Relaxed structures: amorphous Zr67Zn33

A learned potential made each cell by melting and quenching, and DFT then relaxed it at 0 K.

A cell of the glass, with its volume free (33 Zn and 67 Zr atoms), relaxed in r2SCAN:
100
Lattice="12.6411 0 0 0 12.6411 0 0 0 12.6411" pbc="T T T"
Zr 10.857 5.132 0.044
Zn 8.301 1.963 0.148
Zr 6.457 6.852 0.129
Zr 5.602 2.495 0.211
Zr 1.663 6.31 0.233
Zr 7.12 12.018 0.742
Zr 12.551 1.696 0.792
Zr 1.985 9.611 0.903
Zr 2.657 3.01 1.125
Zn 10.052 0.397 1.161
Zr 7.884 4.581 1.154
Zn 9.183 7.157 1.238
Zn 9.526 10.455 1.175
Zn 4.144 7.851 1.31
Zn 10.217 2.939 1.687
Zn 7.362 9.309 1.922
Zn 4.816 0.591 1.968
Zr 4.373 5.218 2.04
Zr 12.038 7.389 2.025
Zr 2.153 12.505 2.021
Zr 12.036 10.938 2.199
Zr 0.231 4.53 2.389
Zr 4.72 10.367 2.383
Zr 7.928 1.774 2.919
Zr 2.031 7.503 3.152
Zn 8.949 11.782 3.161
Zr 9.832 5.103 3.436
Zr 7.161 6.895 3.36
Zr 10 8.818 3.415
Zn 6.642 4.156 3.516
Zn 1.32 2.036 3.596
Zr 4.393 2.657 3.723
Zr 11.187 1.232 3.788
Zn 2.34 10.33 3.944
Zn 4.757 8.02 3.974
Zr 6.182 12.363 4.107
Zn 0.661 12.196 4.623
Zr 7.407 9.736 4.714
Zn 10.804 11.184 4.69
Zr 2.209 4.488 4.915
Zn 4.824 5.54 4.932
Zr 12.357 6.4 4.894
Zn 12.13 3.588 4.999
Zr 3.425 0.295 5.146
Zn 9.285 2.807 5.18
Zr 0.081 9.303 5.247
Zn 6.724 2.202 5.427
Zr 9.198 7.191 5.581
Zr 2.662 7.531 5.82
Zr 4.598 10.293 5.922
Zr 8.745 12.619 5.9
Zr 7.437 4.838 6.04
Zr 1.099 1.834 6.507
Zr 6.178 7.553 6.523
Zr 4.328 3.169 6.739
Zn 10.883 1.772 6.844
Zn 11.748 12.053 6.833
Zr 10.447 4.715 6.904
Zr 10.034 9.659 6.984
Zr 1.776 11.057 7.084
Zr 6.107 0.362 7.365
Zn 11.483 7.373 7.438
Zr 0.821 5.174 7.602
Zr 7.237 10.135 7.812
Zr 3.887 5.973 8.131
Zr 8.236 2.712 8.164
Zr 3.249 0.684 8.26
Zr 1.412 8.169 8.278
Zn 4.152 8.762 8.276
Zr 8.672 6.738 8.433
Zn 6.38 5.102 8.594
Zr 9.54 12.559 8.659
Zn 11.906 3.058 8.751
Zr 2.377 3.331 9.088
Zr 12.051 10.098 9.31
Zr 0.137 0.52 9.409
Zr 4.965 11.119 9.422
Zr 5.232 2.705 9.575
Zn 10.125 4.543 9.833
Zn 9.383 9.126 9.822
Zr 6.455 7.834 9.996
Zn 1.919 5.998 10.125
Zr 11.8 6.693 10.136
Zr 2.254 10.841 10.073
Zr 7.208 0.847 10.44
Zn 7.353 10.738 10.613
Zr 7.54 4.22 10.91
Zr 10.354 2.018 11.016
Zr 3.744 8.041 11.093
Zn 0.991 8.554 11.122
Zr 2.423 1.407 11.339
Zr 0.397 3.77 11.285
Zn 8.988 6.759 11.284
Zr 9.979 11.559 11.324
Zr 4.246 4.886 11.435
Zr 0.226 11.636 12.079
Zn 8.251 9.066 12.175
Zr 4.224 11.985 12.224
Zr 11.14 8.835 12.306
Zn 5.699 9.597 12.399

A cell of the glass, with its volume free (33 Zn and 67 Zr atoms), relaxed in r2SCAN:
100
Lattice="12.6424 0 0 0 12.6424 0 0 0 12.6424" pbc="T T T"
Zr 12.437 7.433 0.013
Zr 1.745 10.265 0.068
Zr 8.202 11.504 0.168
Zr 2.581 7.18 0.419
Zr 4.333 4.64 0.503
Zr 5.837 1.494 0.596
Zr 9.585 6.514 0.808
Zn 6.886 5.72 0.931
Zr 7.217 8.644 1.001
Zn 9.035 3.691 1.275
Zn 4.243 9.22 1.333
Zn 10.458 12.345 1.598
Zr 1.202 2.715 1.802
Zr 3.437 12.474 1.783
Zr 11.98 4.986 1.996
Zn 11.012 2.125 2.328
Zn 3.94 2.783 2.437
Zn 2.201 5.312 2.435
Zr 8.246 1.09 2.531
Zr 0.586 12.503 2.496
Zr 4.942 6.757 2.688
Zn 0.71 7.423 2.709
Zr 11.839 10.097 2.682
Zr 6.021 10.866 2.784
Zr 9.133 9.999 2.891
Zr 6.572 3.877 3.012
Zn 7.927 6.335 3.116
Zr 2.214 9.764 3.16
Zr 10.607 7.351 3.537
Zr 5.553 1.102 3.918
Zr 9.888 4.33 3.91
Zn 2.413 1.366 4.088
Zn 4.597 8.954 4.33
Zn 2.649 7.096 4.416
Zr 10.614 12.606 4.585
Zr 12.52 2.407 4.715
Zr 3.155 4.201 4.742
Zr 7.551 8.359 4.82
Zr 0.15 5.497 5.023
Zr 3.752 11.689 5.044
Zn 0.348 8.474 5.062
Zr 7.828 11.815 5.061
Zr 8.288 2.237 5.22
Zr 0.568 11.512 5.429
Zn 5.67 3.289 5.685
Zr 10.321 9.588 5.842
Zr 7.613 5.156 6.014
Zr 5.033 6.638 5.991
Zn 9.893 6.543 6.057
Zn 3.632 1.8 6.204
Zr 5.897 9.845 6.62
Zr 2.686 9.267 6.671
Zr 10.745 3.863 6.754
Zr 6.02 0.52 7.042
Zn 12.158 1.091 7.161
Zr 2.169 6.283 7.222
Zr 1.265 3.218 7.296
Zr 11.954 7.368 7.573
Zn 11.018 11.65 7.57
Zr 2.262 12.533 7.715
Zr 9.232 1.121 7.772
Zr 4.102 4.135 7.765
Zr 8.153 7.814 7.949
Zn 0.249 10.043 7.995
Zr 8.126 11.089 8.031
Zr 6.957 3.015 8.475
Zn 4.192 1.552 8.788
Zr 4.44 7.757 8.784
Zn 10.337 9.548 8.871
Zr 4.77 10.902 8.904
Zr 9.359 4.985 8.976
Zr 6.273 5.615 9.238
Zn 11.584 2.526 9.296
Zr 0.1 5.114 9.5
Zn 2.089 10.474 9.637
Zr 1.514 7.802 9.874
Zr 0.206 12.556 9.852
Zn 9.293 2.373 10.222
Zr 6.894 0.455 10.274
Zr 10.676 7.239 10.331
Zr 9.998 12.053 10.334
Zr 1.656 2.577 10.395
Zr 3.239 5.3 10.394
Zr 7.299 9.542 10.504
Zn 12.247 9.753 10.614
Zn 4.925 2.897 10.722
Zr 3.552 12.614 10.942
Zn 8.069 6.818 11.113
Zn 3.779 9.355 11.082
Zr 7.409 3.955 11.559
Zr 10.862 4.479 11.803
Zr 5.32 7.266 11.78
Zr 11.551 1.655 12.087
Zn 1.16 4.723 12.297
Zn 8.732 1.568 12.444
Zr 10.043 9.363 12.384
Zr 5.427 11.142 12.415
Zn 1.345 0.487 12.496
Zn 11.915 11.5 12.483
Zn 3.205 2.225 12.603

A cell of the glass, with its volume free (33 Zn and 67 Zr atoms), relaxed in r2SCAN:
100
Lattice="12.641 0 0 0 12.641 0 0 0 12.641" pbc="T T T"
Zr 9.556 8.145 0.005
Zn 11.27 10.696 0.127
Zn 10.11 3.626 0.302
Zr 6.07 8.053 0.259
Zr 11.403 0.865 0.738
Zr 3.062 7.945 0.694
Zr 1.414 11.154 0.678
Zr 7.846 5.42 0.853
Zr 6.603 12.494 0.923
Zn 2.236 3.328 1.029
Zr 0.026 8.346 1.179
Zn 8.723 1.616 1.295
Zn 6.229 2.951 1.258
Zr 4.333 5.28 1.303
Zn 4.341 10.392 1.387
Zn 9.374 11.424 1.558
Zn 12.148 3.462 1.844
Zr 10.747 5.966 2.034
Zr 4.065 1.033 2.082
Zr 1.257 5.819 2.076
Zn 7.619 9.643 2.156
Zr 1.179 1.14 2.533
Zn 10.261 8.98 2.464
Zr 12.121 11.218 2.974
Zr 8.932 3.675 3.131
Zr 5.276 7.985 3.067
Zr 8.298 7.008 3.249
Zn 8.384 0.199 3.369
Zr 2.082 8.782 3.383
Zn 2.614 11.471 3.417
Zr 6.015 4.799 3.618
Zr 11.001 1.55 3.707
Zr 5.769 11.44 3.665
Zr 3.026 3.307 3.87
Zr 6.341 1.892 3.952
Zr 0.142 4.452 4.337
Zr 3.354 6.099 4.383
Zr 11.876 7.824 4.359
Zr 9.495 10.552 4.448
Zn 7.067 9.3 4.878
Zn 10.089 5.541 4.982
Zr 3.799 0.595 5.186
Zr 0.781 1.469 5.499
Zn 8.87 1.535 5.507
Zr 4.102 9.627 5.551
Zr 6.639 6.708 5.722
Zn 9.285 8.059 5.663
Zr 0.759 10.41 5.671
Zr 7.869 3.984 6.126
Zr 7.581 11.832 6.172
Zr 1.704 7.538 6.275
Zr 4.834 4.08 6.364
Zr 10.992 12.42 6.356
Zr 10.998 3.118 6.7
Zn 12.119 5.852 6.682
Zn 6.179 1.579 6.771
Zr 1.675 4.109 6.826
Zn 11.723 8.281 7.162
Zn 2.203 12.078 7.233
Zn 4.211 6.954 7.301
Zr 9.541 6.296 7.72
Zr 6.417 9.005 7.724
Zr 9.715 10.031 7.737
Zr 5.065 11.812 7.728
Zr 3.399 1.939 7.997
Zr 3.084 9.555 8.323
Zr 0.295 1.249 8.403
Zr 8.561 1.003 8.461
Zr 6.73 5.801 8.534
Zn 9.014 3.697 8.68
Zr 0.209 10.416 8.805
Zr 6.012 3.051 9.127
Zr 3.51 4.764 9.187
Zn 10.783 12.217 9.229
Zr 12.291 4.609 9.27
Zr 1.063 7.215 9.256
Zn 7.63 11.02 9.266
Zn 10.726 7.708 9.708
Zr 2.668 12.389 9.972
Zn 1.743 2.783 10.236
Zr 4.429 7.483 10.235
Zr 7.704 8.08 10.238
Zr 6.022 0.372 10.435
Zr 10.825 2.3 10.458
Zn 9.991 10.029 10.512
Zr 5.219 10.293 10.721
Zr 9.122 5.38 10.759
Zn 12.561 12.312 11.03
Zr 2.258 9.48 11.063
Zn 12.215 8.932 11.208
Zr 5.91 5.2 11.321
Zr 7.825 2.544 11.422
Zr 9.132 12.484 11.458
Zr 2.189 5.477 11.633
Zr 4.206 2.565 11.661
Zr 11.885 6.03 11.954
Zn 0.178 3.343 12.117
Zn 7.685 10.26 12.159
Zn 1.665 1.166 12.321
Zn 3.934 12.244 12.34

A cell of the glass, with its volume free (33 Zn and 67 Zr atoms), relaxed in r2SCAN:
100
Lattice="12.6458 0 0 0 12.6458 0 0 0 12.6458" pbc="T T T"
Zn 4.303 0.638 0.161
Zn 7.804 3.662 0.342
Zn 2.183 8.216 0.269
Zr 12.177 1.395 0.652
Zn 8.567 6.238 0.678
Zn 11.222 6.281 0.735
Zr 6.004 11.153 0.932
Zr 4.968 8.19 0.983
Zr 8.815 0.88 1.111
Zr 0.14 10.251 1.054
Zn 1.878 12.595 1.218
Zr 0.845 4.573 1.291
Zr 10.491 3.82 1.371
Zn 8.8 10.653 1.426
Zn 3.617 3.682 1.771
Zr 6.058 5.384 1.902
Zr 5.933 2.094 2.031
Zn 0.505 7.548 2.101
Zr 10.199 8.255 2.261
Zr 7.354 8.43 2.635
Zr 2.634 9.629 2.627
Zr 11.036 12.095 2.735
Zr 3.054 6.189 2.759
Zr 1.553 2.306 3.026
Zn 8.832 5.746 2.997
Zr 3.973 0.1 3.148
Zr 8.383 2.994 3.399
Zn 5.236 10.277 3.553
Zr 7.069 12.249 3.561
Zr 11.854 5.567 3.668
Zr 1.13 12.175 3.907
Zr 11.308 2.454 3.986
Zn 4.008 3.439 4.229
Zr 12.296 9.391 4.213
Zr 4.981 7.765 4.358
Zr 9.194 10.25 4.394
Zn 9.359 0.689 4.577
Zr 6.553 4.753 4.936
Zn 9.669 4.731 5.14
Zr 1.699 7.377 5.054
Zr 6.171 1.732 5.223
Zr 8.626 7.313 5.211
Zr 2.843 10.205 5.375
Zn 3.901 5.705 5.569
Zr 1.474 4.227 5.671
Zn 0.365 1.595 5.84
Zr 11.549 11.806 5.9
Zr 3.047 1.36 5.994
Zr 11.517 6.995 6.179
Zr 6.809 9.455 6.158
Zr 5.064 11.893 6.401
Zn 11.498 3.868 6.591
Zr 8.259 12.221 6.727
Zr 8.512 2.791 6.759
Zn 6.161 6.701 6.821
Zr 9.74 9.575 7.228
Zn 10.831 1.376 7.33
Zr 4.204 3.692 7.33
Zn 1.399 12.2 7.32
Zr 4.152 8.512 7.468
Zr 0.722 9.149 7.518
Zn 2.457 6.23 7.589
Zr 9.359 5.62 7.838
Zn 6.74 4.692 8.173
Zr 6.288 1.378 8.403
Zr 0.791 2.323 8.478
Zr 12.602 5.528 8.603
Zr 11.711 11.567 8.834
Zr 6.69 10.875 8.916
Zr 7.611 7.725 9.01
Zr 3.115 10.82 9.007
Zn 10.563 3.305 9.053
Zn 4.797 6.187 9.121
Zr 10.947 7.999 9.305
Zr 9.054 0.559 9.466
Zr 3.623 1.253 9.505
Zn 8.082 3.41 9.783
Zr 2.438 4.556 9.936
Zn 9.296 10.169 9.924
Zn 5.21 3.612 9.974
Zr 2.581 7.832 9.998
Zn 11.539 1.279 10.384
Zr 5.306 8.847 10.613
Zr 0.47 9.781 10.712
Zr 9.759 5.649 10.904
Zn 5.197 11.896 10.854
Zr 1.165 12.593 10.912
Zr 12.348 3.813 11.244
Zr 6.756 1.462 11.435
Zr 6.515 5.863 11.357
Zr 0.386 6.725 11.428
Zn 7.84 11.503 11.542
Zn 9.688 2.515 11.595
Zr 10.634 11.539 11.938
Zr 7.977 8.632 12.029
Zn 10.843 8.585 12.082
Zr 3.155 10.71 12.235
Zr 2.276 2.373 12.313
Zn 5.093 3.47 12.391
Zr 3.488 5.778 12.415

A cell of the glass, with its volume free (33 Zn and 67 Zr atoms), relaxed in r2SCAN:
100
Lattice="12.6254 0 0 0 12.6254 0 0 0 12.6254" pbc="T T T"
Zr 1.735 11.346 0.233
Zn 3.192 3.754 0.358
Zn 9.743 8.346 0.39
Zr 10.664 5.769 0.531
Zr 8.03 3.582 0.641
Zr 5.406 2.13 1.031
Zr 7.119 12.141 0.978
Zr 10.117 11.083 1.183
Zn 9.495 1.145 1.271
Zr 12.413 8.858 1.322
Zr 5.498 5.391 1.499
Zr 2.271 6.321 1.812
Zn 2.566 9.086 1.889
Zr 7.429 9.257 1.912
Zr 12.598 0.509 1.952
Zr 2.93 1.06 2.066
Zr 0.557 3.615 2.091
Zn 8.204 6.158 2.203
Zn 4.83 7.946 2.153
Zr 4.464 10.949 2.231
Zr 10.067 3.955 2.799
Zn 12.155 6.173 2.903
Zn 7.881 1.676 3.04
Zn 3.521 3.739 2.957
Zr 10.039 8.019 3.219
Zn 1.795 11.246 3.269
Zn 5.597 0.675 3.407
Zr 6.653 4.047 3.636
Zr 11.471 10.676 3.825
Zr 8.523 11.546 3.802
Zr 10.778 1.199 3.974
Zr 0.974 8.509 4.152
Zn 6.052 10.814 4.35
Zr 4.376 5.946 4.501
Zr 6.933 7.688 4.519
Zr 1.46 2.154 4.569
Zr 1.518 5.228 4.696
Zr 3.978 9.014 4.684
Zn 8.942 5.67 4.907
Zn 11.635 4.05 5.009
Zr 4.616 2.55 5.405
Zr 3.709 12.31 5.402
Zr 8.883 2.906 5.535
Zn 9.283 9.485 5.503
Zr 11.519 6.743 5.73
Zr 0.405 12.275 5.673
Zr 6.968 0.629 5.841
Zn 1.971 10.044 6.36
Zr 6.537 4.986 6.499
Zr 9.928 12.257 6.451
Zn 3.258 4.629 6.74
Zr 11.74 9.608 6.749
Zr 11.844 2.115 6.863
Zr 1.945 7.377 6.895
Zr 6.914 10.281 6.869
Zr 5.238 7.758 6.973
Zr 8.697 7.48 7.222
Zr 2.152 1.938 7.636
Zn 4.164 10.234 7.735
Zr 0.613 4.732 7.785
Zr 9.996 4.688 7.813
Zn 2.299 11.9 8.036
Zr 5.004 0.396 8.053
Zr 7.269 2.733 8.324
Zn 4.547 3.162 8.369
Zn 7.948 12.528 8.536
Zn 9.793 1.736 8.637
Zr 11.665 7.297 8.598
Zr 11.857 12.211 8.74
Zr 4.462 5.877 8.914
Zr 9.415 10.002 8.872
Zn 7.371 5.619 9.146
Zr 0.997 9.664 9.199
Zr 6.601 8.267 9.589
Zn 3.751 8.53 9.634
Zn 1.734 6.707 9.67
Zr 12.456 2.529 9.839
Zn 2.572 4.02 9.873
Zr 5.966 11.186 9.906
Zn 1.476 0.065 10.256
Zn 11.385 5.08 10.312
Zr 9.432 7.252 10.351
Zn 3.253 10.955 10.462
Zr 8.959 3.81 10.576
Zr 3.752 1.605 10.719
Zr 9.539 0.175 11.03
Zr 5.751 4.034 11.034
Zr 6.879 1.355 11.102
Zr 11.423 10.186 11.188
Zn 12.122 7.432 11.357
Zr 8.097 10.042 11.586
Zn 12.116 0.244 11.755
Zr 0.95 5.029 11.875
Zr 3.928 6.368 11.856
Zr 1.961 8.463 11.886
Zr 7.159 6.773 12.141
Zr 5.103 9.326 12.285
Zn 1.324 1.938 12.377
Zn 4.588 12.206 12.354
Zr 11.121 2.864 12.528

A cell of the glass, with its volume free (33 Zn and 67 Zr atoms), relaxed in r2SCAN:
100
Lattice="12.648 0 0 0 12.648 0 0 0 12.648" pbc="T T T"
Zr 12.122 0.269 0.013
Zr 4.076 8.743 0.004
Zn 6.921 9.195 0.169
Zn 9.011 7.68 0.261
Zr 8.316 11.693 0.281
Zr 10.552 4.825 0.578
Zr 6.491 1.301 0.745
Zr 3.289 5.675 0.967
Zr 1.143 7.954 1.002
Zr 3.673 12.63 1.023
Zr 0.588 3.294 1.39
Zn 0.058 10.445 1.9
Zn 2.622 10.305 1.972
Zn 10.622 11.925 2.127
Zr 5.858 4.318 2.206
Zn 8.534 5.993 2.167
Zn 8.466 3.292 2.256
Zr 11.002 7.624 2.313
Zr 8.752 9.622 2.383
Zr 5.798 10.775 2.42
Zr 10.879 1.987 2.647
Zr 0.981 0.389 2.747
Zr 3.056 2.898 2.756
Zr 6.341 7.531 2.903
Zr 3.484 7.867 2.995
Zr 1.025 5.823 3.29
Zr 8.186 12.591 3.32
Zr 5.332 1.189 3.407
Zn 3.383 11.594 4.008
Zr 10.539 4.676 4.139
Zr 1.165 9.125 4.203
Zr 11.174 10.137 4.258
Zr 4.139 5.265 4.389
Zr 0.44 2.904 4.607
Zr 7.363 5.076 4.578
Zr 8.94 7.466 4.826
Zn 4.667 9.561 4.841
Zn 7.223 9.694 4.761
Zr 8.13 2.166 4.884
Zn 11.745 7.267 4.995
Zn 0.866 11.782 5.248
Zr 11.019 0.658 5.312
Zn 5.444 3.126 5.271
Zr 3.093 1.354 5.524
Zn 9.049 11.179 5.614
Zr 5.98 12.001 5.79
Zr 2.758 7.083 5.863
Zn 2.378 4.108 6.156
Zn 0.271 5.456 6.168
Zr 5.901 7.482 6.16
Zn 10.345 3.023 6.617
Zn 10.51 8.706 6.702
Zr 2.706 10.164 6.685
Zn 0.798 0.841 7.016
Zr 7.744 4.144 7.16
Zr 10.387 5.875 7.323
Zr 0.494 8.168 7.398
Zr 11.615 11.145 7.431
Zr 8.586 0.559 7.521
Zr 4.669 4.999 7.515
Zr 5.752 1.809 7.6
Zn 5.365 9.871 7.587
Zn 7.943 7.003 7.824
Zr 8.248 9.728 7.81
Zr 0.174 3.364 8.04
Zr 3.723 12.444 8.029
Zn 2.897 2.482 8.2
Zn 3.719 7.835 8.346
Zn 11.257 1.143 8.412
Zn 1.991 5.737 8.418
Zn 1.208 10.404 8.998
Zr 6.634 11.614 9.448
Zr 9.627 3.355 9.492
Zr 11.133 8.719 9.458
Zr 6.817 5.106 9.645
Zn 4.733 3.358 9.733
Zr 1.179 0.639 9.816
Zr 12.136 5.749 9.797
Zr 6.219 8.277 9.931
Zr 3.759 10.278 9.952
Zr 9.704 12.319 10.215
Zr 7.238 1.692 10.298
Zr 9.206 6.524 10.364
Zn 12.081 11.173 10.374
Zr 2.05 3.825 10.614
Zr 1.587 8.041 10.568
Zr 4.271 0.753 10.694
Zr 4.022 6.127 10.672
Zn 8.652 9.632 10.76
Zr 12 2.831 11.179
Zn 11.496 7.314 12
Zr 1.586 10.871 12.024
Zr 7.786 4.001 12.143
Zn 5.538 11.222 12.08
Zn 1.941 1.559 12.367
Zr 4.565 3.28 12.415
Zn 0.621 5.534 12.401
Zr 6.352 6.482 12.526
Zr 9.484 1.744 12.619
Zr 10.865 9.937 12.604
